Relaxed structures from a DFT study of these cases:
- Mo(CO)6 adsorbed on a full inhibitor layer of methanesulfonic acid (bound by MeSO3H → CH3SO3* + ½ H2; 5.9 per nm²) on bare Mo(110)
- the reaction [CH3O3S]* + Mo(CO)6 → [CH3O3S]Mo(CO)5* + CO at a full inhibitor layer of methanesulfonic acid (bound by MeSO3H → CH3SO3* + ½ H2; 5.9 per nm²) on bare Mo(110)
- the reaction Mo(CO)6 → Mo(CO)5* + CO* at a full inhibitor layer of methanesulfonic acid (bound by MeSO3H → CH3SO3* + ½ H2; 5.9 per nm²) on bare Mo(110)
- Mo(CO)6 adsorbed on a full inhibitor layer of methanesulfonic acid (bound by MeSO3H → CH3SO3* + ½ H2; 5.9 per nm²), less one molecule per cell, on bare Mo(110)
- the reaction Mo(CO)6 → Mo(CO)5* + CO* at a full inhibitor layer of methanesulfonic acid (bound by MeSO3H → CH3SO3* + ½ H2; 5.9 per nm²), less one molecule per cell, on bare Mo(110)
- the reaction [CH3O3S]* + Mo(CO)6 → [CH3O3S]Mo(CO)5* + CO at a full inhibitor layer of methanesulfonic acid (bound by MeSO3H → CH3SO3* + ½ H2; 5.9 per nm²), less one molecule per cell, on bare Mo(110)

They can include metastable forms and reference structures, such as a clean host or a free molecule. Learned potentials proposed many of the starting structures, and made any amorphous part.

A slab (C15H27Mo89O33S9), relaxed in r2SCAN+rVV10 with the first 44 atoms held:
173
Lattice="12.9631 0 0 -6.1003 11.8623 0 0 0 30" pbc="T T F"
Mo 6.482 0 6
Mo 9.15 0.539 6
Mo 11.819 1.078 6
Mo 1.525 1.618 6
Mo 4.194 2.157 6
Mo 6.863 2.696 6
Mo 9.532 3.235 6
Mo -0.762 3.774 6
Mo 1.906 4.314 6
Mo 4.575 4.853 6
Mo 7.244 5.392 6
Mo -3.05 5.931 6
Mo -0.381 6.47 6
Mo 2.288 7.01 6
Mo 4.957 7.549 6
Mo 7.625 8.088 6
Mo -2.669 8.627 6
Mo 0 9.166 6
Mo 2.669 9.706 6
Mo 5.338 10.245 6
Mo -4.957 10.784 6
Mo -2.288 11.323 6
Mo 0 0 8.223
Mo 2.669 0.539 8.223
Mo 5.338 1.078 8.223
Mo 8.007 1.618 8.223
Mo 10.676 2.157 8.223
Mo 0.381 2.696 8.223
Mo 3.05 3.235 8.223
Mo 5.719 3.774 8.223
Mo 8.388 4.314 8.223
Mo -1.906 4.853 8.223
Mo 0.763 5.392 8.223
Mo 3.431 5.931 8.223
Mo 6.1 6.47 8.223
Mo 8.769 7.01 8.223
Mo -1.525 7.549 8.223
Mo 1.144 8.088 8.223
Mo 3.813 8.627 8.223
Mo 6.482 9.166 8.223
Mo -3.813 9.706 8.223
Mo -1.144 10.245 8.223
Mo 1.525 10.784 8.223
Mo 4.194 11.323 8.223
Mo 9.153 0.527 10.449
Mo 1.533 1.624 10.45
Mo 4.193 2.172 10.438
Mo 9.533 3.236 10.445
Mo 4.563 4.836 10.437
Mo 7.242 5.395 10.445
Mo -3.032 5.95 10.429
Mo -2.662 8.611 10.438
Mo 5.336 10.255 10.448
Mo -2.286 11.321 10.443
Mo 11.807 1.062 10.462
Mo 6.859 2.695 10.459
Mo -0.771 3.762 10.451
Mo 1.905 4.314 10.461
Mo -0.373 6.469 10.461
Mo 2.293 7.022 10.458
Mo 4.955 7.55 10.453
Mo 7.624 8.093 10.456
Mo -0.007 9.15 10.46
Mo 2.678 9.719 10.461
Mo -4.965 10.785 10.463
Mo 0.383 11.861 10.461
Mo 2.728 0.588 12.572
Mo 5.354 1.064 12.615
Mo 7.989 1.647 12.604
Mo 10.623 2.125 12.595
Mo 0.396 2.695 12.594
Mo 5.723 3.734 12.631
Mo 8.439 4.376 12.564
Mo -1.846 4.855 12.598
Mo 0.767 5.392 12.551
Mo 3.399 5.922 12.605
Mo 6.056 6.418 12.579
Mo 8.763 7.051 12.603
Mo 1.146 8.049 12.629
Mo 3.863 8.688 12.591
Mo 6.488 9.146 12.629
Mo -3.839 9.725 12.595
Mo -1.192 10.183 12.583
Mo 1.512 10.819 12.617
Mo 6.854 11.817 12.635
Mo 3.044 3.258 12.738
Mo -1.547 7.534 12.775
Mo 4.174 11.344 12.788
O 2.697 0.47 14.745
O 7.914 1.931 14.746
O -1.4 4.652 14.729
O 3.3 6.173 14.732
O 8.468 7.215 14.718
O -3.943 9.967 14.718
O 5.476 0.803 14.79
O 10.714 2.365 14.752
O 0.147 2.739 14.758
O 3.015 3.254 14.822
O 6.068 3.579 14.812
O 8.392 4.325 14.754
O 6.153 6.463 14.83
O -1.688 7.449 14.848
O 1.472 7.835 14.832
O 3.809 8.542 14.77
O 6.605 8.85 14.822
O -1.127 10.283 14.773
O 1.198 10.984 14.753
O -5.742 11.664 14.822
O 4.023 11.405 14.885
S -1.167 3.264 15.193
S 7.465 3.265 15.185
S 2.863 7.506 15.213
S 7.113 7.515 15.209
S -4.354 11.305 15.195
S -0.169 11.316 15.199
S 2.57 3.554 16.224
O 1.621 4.651 16.288
S -2.001 7.359 16.327
H 4.52 4.886 16.432
S 3.771 11.422 16.371
H 0.047 6.237 16.635
H 5.724 10.149 16.589
O -2.787 6.194 16.668
H 12.123 0.023 16.84
H 0.193 8.003 16.841
O -2.514 8.614 16.842
O 2.889 10.359 16.802
O 9.503 0.871 16.866
O 2.159 2.365 16.938
C 7.537 3.225 16.933
C -1.203 3.316 16.94
C -4.248 11.214 16.937
H 4.724 3.221 17.046
C 4.065 4.085 17.012
C 2.948 7.404 16.958
C 7.286 7.53 16.951
C -0.128 11.331 16.951
C -0.413 7.128 17.059
C 5.355 11.058 17.06
H 8.567 2.999 17.199
H -1.957 4.059 17.2
H 3.989 7.2 17.201
H 8.11 8.211 17.174
H -3.272 10.782 17.152
H 0.787 11.841 17.25
H 1.737 0.359 17.328
H 11.486 2.323 17.291
H 6.883 2.425 17.274
H -0.212 3.621 17.271
H 7.209 4.193 17.307
H 7.585 6.528 17.252
H 2.315 6.57 17.254
H -0.11 10.298 17.291
H -5.026 10.538 17.282
H -1.024 11.842 17.297
H 6.345 7.837 17.403
H 2.642 8.366 17.361
H 3.795 4.407 18.017
H -0.575 7.015 18.131
H 5.214 10.936 18.134
O 5.439 6.254 19.359
O 5.655 1.705 19.5
O 9.571 4.177 19.526
C 5.961 5.476 20.017
C 6.098 2.565 20.107
C 8.593 4.15 20.112
Mo 6.863 4.102 21.233
C 5.174 4.058 22.399
C 7.601 5.637 22.385
C 7.751 2.729 22.485
O 8.002 6.49 23.027
O 4.24 4.035 23.053
O 8.24 1.97 23.182

A slab (C15H27Mo89O33S9), relaxed in r2SCAN+rVV10 with the first 44 atoms held:
173
Lattice="12.9631 0 0 -6.1003 11.8623 0 0 0 30" pbc="T T F"
Mo 6.482 0 6
Mo 9.15 0.539 6
Mo 11.819 1.078 6
Mo 1.525 1.618 6
Mo 4.194 2.157 6
Mo 6.863 2.696 6
Mo 9.532 3.235 6
Mo -0.762 3.774 6
Mo 1.906 4.314 6
Mo 4.575 4.853 6
Mo 7.244 5.392 6
Mo -3.05 5.931 6
Mo -0.381 6.47 6
Mo 2.288 7.01 6
Mo 4.957 7.549 6
Mo 7.625 8.088 6
Mo -2.669 8.627 6
Mo 0 9.166 6
Mo 2.669 9.706 6
Mo 5.338 10.245 6
Mo -4.957 10.784 6
Mo -2.288 11.323 6
Mo 0 0 8.223
Mo 2.669 0.539 8.223
Mo 5.338 1.078 8.223
Mo 8.007 1.618 8.223
Mo 10.676 2.157 8.223
Mo 0.381 2.696 8.223
Mo 3.05 3.235 8.223
Mo 5.719 3.774 8.223
Mo 8.388 4.314 8.223
Mo -1.906 4.853 8.223
Mo 0.763 5.392 8.223
Mo 3.431 5.931 8.223
Mo 6.1 6.47 8.223
Mo 8.769 7.01 8.223
Mo -1.525 7.549 8.223
Mo 1.144 8.088 8.223
Mo 3.813 8.627 8.223
Mo 6.482 9.166 8.223
Mo -3.813 9.706 8.223
Mo -1.144 10.245 8.223
Mo 1.525 10.784 8.223
Mo 4.194 11.323 8.223
Mo 9.154 0.528 10.449
Mo 1.533 1.625 10.45
Mo 4.194 2.172 10.439
Mo 9.533 3.237 10.446
Mo 4.562 4.836 10.437
Mo 7.243 5.394 10.447
Mo -3.032 5.95 10.431
Mo -2.663 8.611 10.437
Mo 5.337 10.256 10.446
Mo -2.287 11.321 10.442
Mo 6.483 0 10.461
Mo 11.807 1.062 10.462
Mo 6.86 2.696 10.46
Mo -0.771 3.762 10.451
Mo 1.904 4.314 10.463
Mo -0.375 6.47 10.461
Mo 2.292 7.022 10.458
Mo 4.956 7.55 10.452
Mo 7.624 8.092 10.456
Mo -0.008 9.15 10.458
Mo 2.679 9.72 10.46
Mo -4.965 10.785 10.462
Mo 2.729 0.589 12.571
Mo 5.354 1.065 12.616
Mo 7.991 1.647 12.605
Mo 10.624 2.125 12.596
Mo 0.396 2.693 12.594
Mo 5.724 3.733 12.634
Mo 8.441 4.374 12.568
Mo -1.847 4.854 12.598
Mo 0.768 5.391 12.551
Mo 3.399 5.926 12.607
Mo 6.055 6.416 12.579
Mo 8.763 7.05 12.604
Mo 1.143 8.051 12.623
Mo 3.864 8.691 12.587
Mo 6.489 9.146 12.629
Mo -3.839 9.725 12.594
Mo -1.194 10.182 12.581
Mo 1.512 10.82 12.611
Mo 6.854 11.817 12.634
Mo 3.044 3.26 12.737
Mo -1.547 7.535 12.776
Mo 4.175 11.345 12.789
O 2.697 0.476 14.742
O 7.917 1.92 14.75
O -1.389 4.653 14.727
O 3.293 6.192 14.73
O 8.467 7.21 14.721
O -3.943 9.969 14.719
O 1.197 10.982 14.742
O 5.475 0.799 14.79
O 10.719 2.369 14.752
O 0.153 2.735 14.762
O 3.009 3.244 14.831
O 6.074 3.57 14.814
O 8.397 4.313 14.763
O 6.151 6.459 14.83
O -1.684 7.45 14.845
O 1.465 7.853 14.827
O 3.805 8.558 14.768
O 6.606 8.845 14.821
O -1.126 10.28 14.771
O -5.741 11.665 14.825
O 4.022 11.406 14.877
S -1.161 3.264 15.192
S 7.469 3.253 15.195
S 2.855 7.525 15.21
S 7.111 7.51 15.21
S -4.352 11.308 15.193
S -0.168 11.313 15.195
S 2.585 3.6 16.223
O 1.611 4.675 16.26
H 4.521 4.957 16.321
S -2.001 7.364 16.326
S 3.778 11.416 16.366
H 5.69 10.078 16.546
O -2.777 6.193 16.666
H 0.05 6.256 16.658
H 0.188 8.025 16.833
O -2.529 8.616 16.832
O 2.857 10.383 16.788
H 6.035 11.799 16.848
O 9.563 0.873 16.87
C 7.535 3.208 16.945
C -1.196 3.316 16.939
C -4.231 11.236 16.935
C -0.121 11.321 16.945
O 2.206 2.435 17.002
H 4.756 3.332 17.014
C 4.09 4.186 16.953
C 2.933 7.43 16.954
C 7.279 7.522 16.955
C 5.347 10.983 17.043
C -0.415 7.152 17.065
H -3.269 10.77 17.145
H 6.87 0.01 17.244
H 8.547 2.912 17.211
H -1.974 4.035 17.2
H 3.974 7.221 17.2
H 8.085 8.222 17.183
H 1.798 0.396 17.299
H 11.53 2.314 17.29
H 6.828 2.457 17.292
H -0.214 3.658 17.264
H 7.276 4.196 17.32
H 7.602 6.527 17.253
H 2.294 6.603 17.256
H -0.05 10.289 17.281
H -5.032 10.604 17.309
H -1.038 11.789 17.295
H 6.331 7.81 17.404
H 2.633 8.396 17.35
H 3.849 4.558 17.949
H -0.578 7.057 18.138
H 5.203 10.84 18.114
O 4.523 1.681 19.115
O -0.017 1.058 19.243
O 1.559 5.279 19.378
C 3.648 2.024 19.764
C 0.762 1.611 19.867
C 1.777 4.314 19.949
Mo 2.134 2.603 21.027
C 2.444 0.9 22.131
C 3.504 3.61 22.177
C 0.644 3.141 22.333
O -3.491 11.813 22.742
O 4.267 4.174 22.813
O -0.181 3.436 23.064

A slab (C9H27Mo88O27S9), relaxed in r2SCAN+rVV10 with the first 44 atoms held:
160
Lattice="12.9631 0 0 -6.1003 11.8623 0 0 0 25" pbc="T T F"
Mo 6.482 0 6
Mo 9.15 0.539 6
Mo 11.819 1.078 6
Mo 1.525 1.618 6
Mo 4.194 2.157 6
Mo 6.863 2.696 6
Mo 9.532 3.235 6
Mo -0.762 3.774 6
Mo 1.906 4.314 6
Mo 4.575 4.853 6
Mo 7.244 5.392 6
Mo -3.05 5.931 6
Mo -0.381 6.47 6
Mo 2.288 7.01 6
Mo 4.957 7.549 6
Mo 7.625 8.088 6
Mo -2.669 8.627 6
Mo 0 9.166 6
Mo 2.669 9.706 6
Mo 5.338 10.245 6
Mo -4.957 10.784 6
Mo -2.288 11.323 6
Mo 0 0 8.223
Mo 2.669 0.539 8.223
Mo 5.338 1.078 8.223
Mo 8.007 1.618 8.223
Mo 10.676 2.157 8.223
Mo 0.381 2.696 8.223
Mo 3.05 3.235 8.223
Mo 5.719 3.774 8.223
Mo 8.388 4.314 8.223
Mo -1.906 4.853 8.223
Mo 0.763 5.392 8.223
Mo 3.431 5.931 8.223
Mo 6.1 6.47 8.223
Mo 8.769 7.01 8.223
Mo -1.525 7.549 8.223
Mo 1.144 8.088 8.223
Mo 3.813 8.627 8.223
Mo 6.482 9.166 8.223
Mo -3.813 9.706 8.223
Mo -1.144 10.245 8.223
Mo 1.525 10.784 8.223
Mo 4.194 11.323 8.223
Mo 9.153 0.527 10.449
Mo 4.194 2.172 10.438
Mo 9.533 3.236 10.445
Mo 4.562 4.836 10.437
Mo 7.242 5.394 10.446
Mo -3.032 5.95 10.43
Mo -2.662 8.61 10.437
Mo 5.337 10.256 10.447
Mo -2.286 11.321 10.444
Mo 6.483 -0.001 10.462
Mo 11.807 1.062 10.462
Mo 1.533 1.625 10.45
Mo 6.86 2.696 10.46
Mo -0.771 3.762 10.451
Mo 1.905 4.314 10.459
Mo -0.373 6.469 10.461
Mo 2.293 7.022 10.458
Mo 4.955 7.55 10.453
Mo 7.625 8.092 10.456
Mo -0.008 9.151 10.459
Mo 2.678 9.72 10.461
Mo -4.965 10.785 10.463
Mo 2.729 0.589 12.572
Mo 5.354 1.065 12.615
Mo 7.991 1.647 12.607
Mo 10.623 2.124 12.595
Mo 0.398 2.696 12.593
Mo 5.724 3.734 12.634
Mo 8.44 4.374 12.567
Mo -1.847 4.854 12.598
Mo 0.766 5.393 12.551
Mo 3.398 5.923 12.604
Mo 6.056 6.417 12.578
Mo 8.763 7.05 12.604
Mo 1.144 8.05 12.626
Mo 3.863 8.69 12.589
Mo 6.489 9.146 12.63
Mo -3.84 9.725 12.595
Mo -1.193 10.182 12.583
Mo 1.512 10.82 12.615
Mo 6.854 11.817 12.634
Mo 3.044 3.259 12.739
Mo -1.547 7.536 12.775
Mo 4.176 11.344 12.788
O 2.697 0.473 14.744
O -1.396 4.651 14.729
O 3.295 6.179 14.731
O 8.467 7.212 14.721
O -3.944 9.969 14.718
O 1.198 10.985 14.749
O 5.476 0.802 14.791
O 7.915 1.926 14.75
O 10.717 2.365 14.752
O 0.15 2.738 14.758
O 3.012 3.259 14.821
O 6.073 3.576 14.817
O 8.396 4.319 14.758
O 6.151 6.461 14.829
O -1.687 7.451 14.846
O 1.469 7.843 14.829
O 3.808 8.546 14.77
O 6.605 8.848 14.824
O -1.126 10.283 14.776
O -5.743 11.666 14.823
O 4.028 11.401 14.883
S -1.164 3.263 15.192
S 7.469 3.26 15.193
S 2.859 7.512 15.21
S 7.111 7.512 15.21
S -4.354 11.308 15.194
S -0.168 11.317 15.198
S 2.572 3.566 16.223
O 1.616 4.658 16.284
S -2.002 7.363 16.326
H 4.518 4.903 16.402
S 3.776 11.418 16.369
H 0.049 6.25 16.641
H 5.714 10.119 16.575
O -2.781 6.193 16.666
H 0.19 8.017 16.834
O -2.523 8.615 16.837
O 2.877 10.368 16.797
O 9.532 0.871 16.866
O 2.171 2.379 16.945
C 7.545 3.221 16.943
C -1.196 3.311 16.939
C -4.245 11.218 16.936
C -0.121 11.332 16.95
H 6.03 11.848 16.851
H 4.729 3.251 17.038
C 4.069 4.113 16.998
C 2.94 7.413 16.956
C 7.28 7.521 16.955
C -0.413 7.142 17.059
H -3.276 10.768 17.148
C 5.353 11.025 17.058
H 6.881 0.007 17.243
H 8.562 2.942 17.205
H -1.968 4.035 17.202
H 3.981 7.205 17.198
H 8.09 8.215 17.184
H 1.758 0.367 17.324
H 11.52 2.311 17.288
H 6.853 2.459 17.294
H -0.212 3.641 17.266
H 7.271 4.205 17.316
H 7.597 6.524 17.252
H 2.304 6.583 17.253
H -0.069 10.301 17.291
H -5.033 10.558 17.287
H -1.032 11.816 17.298
H 6.334 7.814 17.405
H 2.638 8.377 17.355
H 3.808 4.446 18.002
H -0.575 7.037 18.131
H 5.208 10.891 18.129

A slab (C15H27Mo89O33S9), relaxed in r2SCAN+rVV10 with the first 44 atoms held:
173
Lattice="12.9631 0 0 -6.1003 11.8623 0 0 0 30" pbc="T T F"
Mo 6.482 0 6
Mo 9.15 0.539 6
Mo 11.819 1.078 6
Mo 1.525 1.618 6
Mo 4.194 2.157 6
Mo 6.863 2.696 6
Mo 9.532 3.235 6
Mo -0.762 3.774 6
Mo 1.906 4.314 6
Mo 4.575 4.853 6
Mo 7.244 5.392 6
Mo -3.05 5.931 6
Mo -0.381 6.47 6
Mo 2.288 7.01 6
Mo 4.957 7.549 6
Mo 7.625 8.088 6
Mo -2.669 8.627 6
Mo 0 9.166 6
Mo 2.669 9.706 6
Mo 5.338 10.245 6
Mo -4.957 10.784 6
Mo -2.288 11.323 6
Mo 0 0 8.223
Mo 2.669 0.539 8.223
Mo 5.338 1.078 8.223
Mo 8.007 1.618 8.223
Mo 10.676 2.157 8.223
Mo 0.381 2.696 8.223
Mo 3.05 3.235 8.223
Mo 5.719 3.774 8.223
Mo 8.388 4.314 8.223
Mo -1.906 4.853 8.223
Mo 0.763 5.392 8.223
Mo 3.431 5.931 8.223
Mo 6.1 6.47 8.223
Mo 8.769 7.01 8.223
Mo -1.525 7.549 8.223
Mo 1.144 8.088 8.223
Mo 3.813 8.627 8.223
Mo 6.482 9.166 8.223
Mo -3.813 9.706 8.223
Mo -1.144 10.245 8.223
Mo 1.525 10.784 8.223
Mo 4.194 11.323 8.223
Mo 9.153 0.528 10.448
Mo 1.533 1.625 10.45
Mo 4.193 2.172 10.438
Mo 9.533 3.236 10.446
Mo 4.561 4.835 10.436
Mo 7.242 5.393 10.444
Mo -3.034 5.947 10.429
Mo -2.661 8.609 10.443
Mo 5.337 10.255 10.445
Mo -2.286 11.321 10.444
Mo 6.484 0 10.461
Mo 11.808 1.061 10.462
Mo 6.86 2.696 10.46
Mo -0.771 3.763 10.452
Mo 1.903 4.315 10.459
Mo -0.375 6.471 10.465
Mo 2.292 7.022 10.458
Mo 4.954 7.55 10.45
Mo 7.625 8.091 10.454
Mo -0.005 9.153 10.46
Mo 2.679 9.72 10.461
Mo -4.963 10.784 10.462
Mo 2.728 0.585 12.572
Mo 5.355 1.066 12.614
Mo 7.992 1.648 12.609
Mo 10.624 2.123 12.593
Mo 0.396 2.698 12.595
Mo 5.724 3.733 12.635
Mo 8.44 4.375 12.567
Mo -1.848 4.858 12.605
Mo 0.764 5.394 12.551
Mo 3.394 5.921 12.606
Mo 6.051 6.415 12.571
Mo 8.759 7.047 12.605
Mo 1.144 8.052 12.634
Mo 3.864 8.686 12.588
Mo 6.489 9.146 12.623
Mo -3.837 9.722 12.596
Mo -1.19 10.188 12.588
Mo 1.514 10.821 12.613
Mo 6.856 11.815 12.634
Mo 3.045 3.258 12.742
Mo -1.55 7.543 12.753
Mo 4.179 11.341 12.793
O 2.699 0.457 14.739
O 7.918 1.933 14.747
O -1.419 4.643 14.743
O 3.284 6.173 14.731
O 8.446 7.207 14.715
O -3.937 9.952 14.728
O 1.206 10.992 14.739
O 5.483 0.811 14.785
O 10.714 2.352 14.751
O 0.145 2.742 14.757
O 3.04 3.245 14.812
O 6.076 3.58 14.814
O 8.397 4.324 14.755
O 6.128 6.459 14.806
O 1.481 7.861 14.834
O 3.825 8.534 14.766
O 6.592 8.847 14.808
O -1.119 10.294 14.784
O -5.74 11.652 14.818
O -1.775 7.568 14.904
O 4.055 11.384 14.87
S -1.173 3.252 15.198
S 7.471 3.265 15.198
S 2.868 7.512 15.217
S 7.087 7.508 15.196
S -4.353 11.296 15.195
S -0.156 11.328 15.2
S 2.599 3.52 16.226
H 0.047 6.075 16.205
O 1.649 4.615 16.302
H 4.534 4.858 16.446
S -1.953 7.271 16.35
S 3.782 11.401 16.36
O -2.856 6.188 16.649
H 5.726 10.121 16.597
O 9.514 0.852 16.839
O 2.89 10.339 16.766
O 2.185 2.317 16.909
C 7.549 3.231 16.946
C -1.196 3.286 16.946
C -0.351 6.806 16.902
C 7.241 7.515 16.935
H 0.27 7.696 16.91
C -4.245 11.199 16.933
C -0.091 11.351 16.947
H 6.027 11.854 16.865
H 4.755 3.189 17.036
C 4.09 4.046 17.017
C 2.955 7.4 16.961
O -2.295 8.52 17.087
H -3.265 10.771 17.137
C 5.354 11.027 17.069
H 8.578 2.999 17.21
H -1.986 3.982 17.23
H 2.347 6.545 17.25
H 7.528 6.514 17.248
H 4.002 7.219 17.201
H 8.06 8.195 17.164
H 0.837 11.847 17.232
H 5.126 0.016 17.303
H 1.749 0.339 17.341
H 11.548 2.277 17.29
H 6.895 2.437 17.3
H -0.217 3.634 17.271
H 7.23 4.199 17.326
H -0.083 10.319 17.293
H -5.021 10.522 17.281
H 6.307 7.838 17.389
H 2.626 8.346 17.381
H -0.438 6.374 17.896
H 3.826 4.348 18.03
H 5.199 10.896 18.139
Mo -2.414 8.596 19.421
C -2.709 6.566 19.54
C -4.417 8.912 19.539
C -2.174 10.614 19.519
C -0.383 8.406 19.614
O 10.077 5.447 19.715
O 7.434 9.128 19.744
O -2.051 11.743 19.689
O 0.741 8.334 19.83
C 6.757 5.704 19.954
O 7.031 5.949 21.017
C -2.461 8.627 21.376
O -2.492 8.638 22.528

A slab (C14H27Mo89O32S9), relaxed in r2SCAN+rVV10 with the first 44 atoms held:
171
Lattice="12.9631 0 0 -6.1003 11.8623 0 0 0 30" pbc="T T F"
Mo 6.482 0 6
Mo 9.15 0.539 6
Mo 11.819 1.078 6
Mo 1.525 1.618 6
Mo 4.194 2.157 6
Mo 6.863 2.696 6
Mo 9.532 3.235 6
Mo -0.762 3.774 6
Mo 1.906 4.314 6
Mo 4.575 4.853 6
Mo 7.244 5.392 6
Mo -3.05 5.931 6
Mo -0.381 6.47 6
Mo 2.288 7.01 6
Mo 4.957 7.549 6
Mo 7.625 8.088 6
Mo -2.669 8.627 6
Mo 0 9.166 6
Mo 2.669 9.706 6
Mo 5.338 10.245 6
Mo -4.957 10.784 6
Mo -2.288 11.323 6
Mo 0 0 8.223
Mo 2.669 0.539 8.223
Mo 5.338 1.078 8.223
Mo 8.007 1.618 8.223
Mo 10.676 2.157 8.223
Mo 0.381 2.696 8.223
Mo 3.05 3.235 8.223
Mo 5.719 3.774 8.223
Mo 8.388 4.314 8.223
Mo -1.906 4.853 8.223
Mo 0.763 5.392 8.223
Mo 3.431 5.931 8.223
Mo 6.1 6.47 8.223
Mo 8.769 7.01 8.223
Mo -1.525 7.549 8.223
Mo 1.144 8.088 8.223
Mo 3.813 8.627 8.223
Mo 6.482 9.166 8.223
Mo -3.813 9.706 8.223
Mo -1.144 10.245 8.223
Mo 1.525 10.784 8.223
Mo 4.194 11.323 8.223
Mo 9.154 0.528 10.447
Mo 1.533 1.625 10.45
Mo 4.193 2.172 10.437
Mo 9.534 3.236 10.446
Mo 4.561 4.835 10.436
Mo 7.242 5.393 10.445
Mo -3.034 5.947 10.43
Mo -2.661 8.609 10.443
Mo 5.338 10.255 10.445
Mo -2.286 11.321 10.444
Mo 6.484 0 10.461
Mo 11.808 1.061 10.462
Mo 6.86 2.696 10.46
Mo -0.771 3.763 10.452
Mo 1.904 4.315 10.459
Mo -0.375 6.471 10.464
Mo 2.292 7.022 10.458
Mo 4.954 7.549 10.451
Mo 7.625 8.091 10.455
Mo -0.005 9.153 10.459
Mo 2.68 9.72 10.46
Mo -4.963 10.784 10.462
Mo 2.728 0.585 12.572
Mo 5.355 1.065 12.614
Mo 7.993 1.648 12.607
Mo 10.624 2.123 12.593
Mo 0.396 2.699 12.595
Mo 5.725 3.733 12.635
Mo 8.441 4.375 12.567
Mo -1.848 4.858 12.605
Mo 0.764 5.394 12.551
Mo 3.395 5.921 12.607
Mo 6.052 6.415 12.573
Mo 8.759 7.047 12.606
Mo 1.144 8.052 12.633
Mo 3.864 8.686 12.588
Mo 6.489 9.145 12.625
Mo -3.837 9.722 12.596
Mo -1.19 10.188 12.587
Mo 1.514 10.821 12.612
Mo 6.856 11.815 12.633
Mo 3.045 3.258 12.741
Mo -1.55 7.543 12.754
Mo 4.18 11.34 12.793
O 2.699 0.458 14.738
O 7.919 1.929 14.746
O -1.421 4.644 14.744
O 3.284 6.174 14.731
O 8.447 7.206 14.717
O -3.938 9.953 14.728
O 1.206 10.992 14.737
O 5.484 0.811 14.783
O 10.713 2.352 14.751
O 0.143 2.744 14.757
O 3.037 3.245 14.811
O 6.078 3.578 14.816
O 8.398 4.32 14.756
O 6.13 6.457 14.811
O 1.48 7.861 14.833
O 3.824 8.535 14.765
O 6.593 8.845 14.812
O -1.119 10.295 14.782
O -5.74 11.653 14.817
O -1.772 7.568 14.903
O 4.057 11.384 14.869
S -1.175 3.253 15.198
S 7.473 3.261 15.197
S 2.867 7.513 15.216
S 7.089 7.506 15.2
S -4.353 11.297 15.195
S -0.156 11.328 15.198
S 2.594 3.519 16.224
H 0.044 6.074 16.213
O 1.648 4.617 16.299
H 4.528 4.856 16.448
S -1.95 7.278 16.351
S 3.784 11.4 16.359
H 5.727 10.12 16.596
O -2.855 6.197 16.653
O 9.516 0.852 16.838
O 2.89 10.339 16.764
O 2.176 2.318 16.906
C 7.553 3.221 16.945
C -1.197 3.287 16.946
C -0.351 6.81 16.904
C 7.246 7.516 16.941
H 0.274 7.698 16.907
C -4.247 11.202 16.933
C -0.09 11.352 16.946
H 6.028 11.853 16.866
H 4.751 3.183 17.027
C 4.086 4.041 17.016
C 2.952 7.402 16.961
O -2.29 8.53 17.081
H -3.265 10.778 17.138
C 5.354 11.026 17.069
H 8.579 2.976 17.208
H -1.987 3.983 17.23
H 2.349 6.543 17.249
H 4 7.23 17.202
H 8.062 8.201 17.167
H 0.841 11.843 17.231
H 5.13 0.021 17.301
H 1.742 0.341 17.341
H 11.546 2.278 17.29
H 6.889 2.436 17.3
H -0.218 3.634 17.271
H 7.249 4.194 17.324
H 7.545 6.517 17.252
H -0.088 10.32 17.292
H -5.02 10.521 17.279
H 6.312 7.837 17.396
H 2.616 8.346 17.381
H -0.44 6.385 17.902
H 3.823 4.335 18.032
H 5.199 10.894 18.139
Mo -2.396 8.631 19.418
C -4.398 8.954 19.537
C -2.152 10.646 19.509
C -2.716 6.602 19.553
C -0.366 8.43 19.603
O 10.047 5.49 19.735
O 7.454 9.179 19.734
O -2.034 11.777 19.677
O 0.76 8.357 19.81
C -2.436 8.673 21.373
O -2.458 8.692 22.525
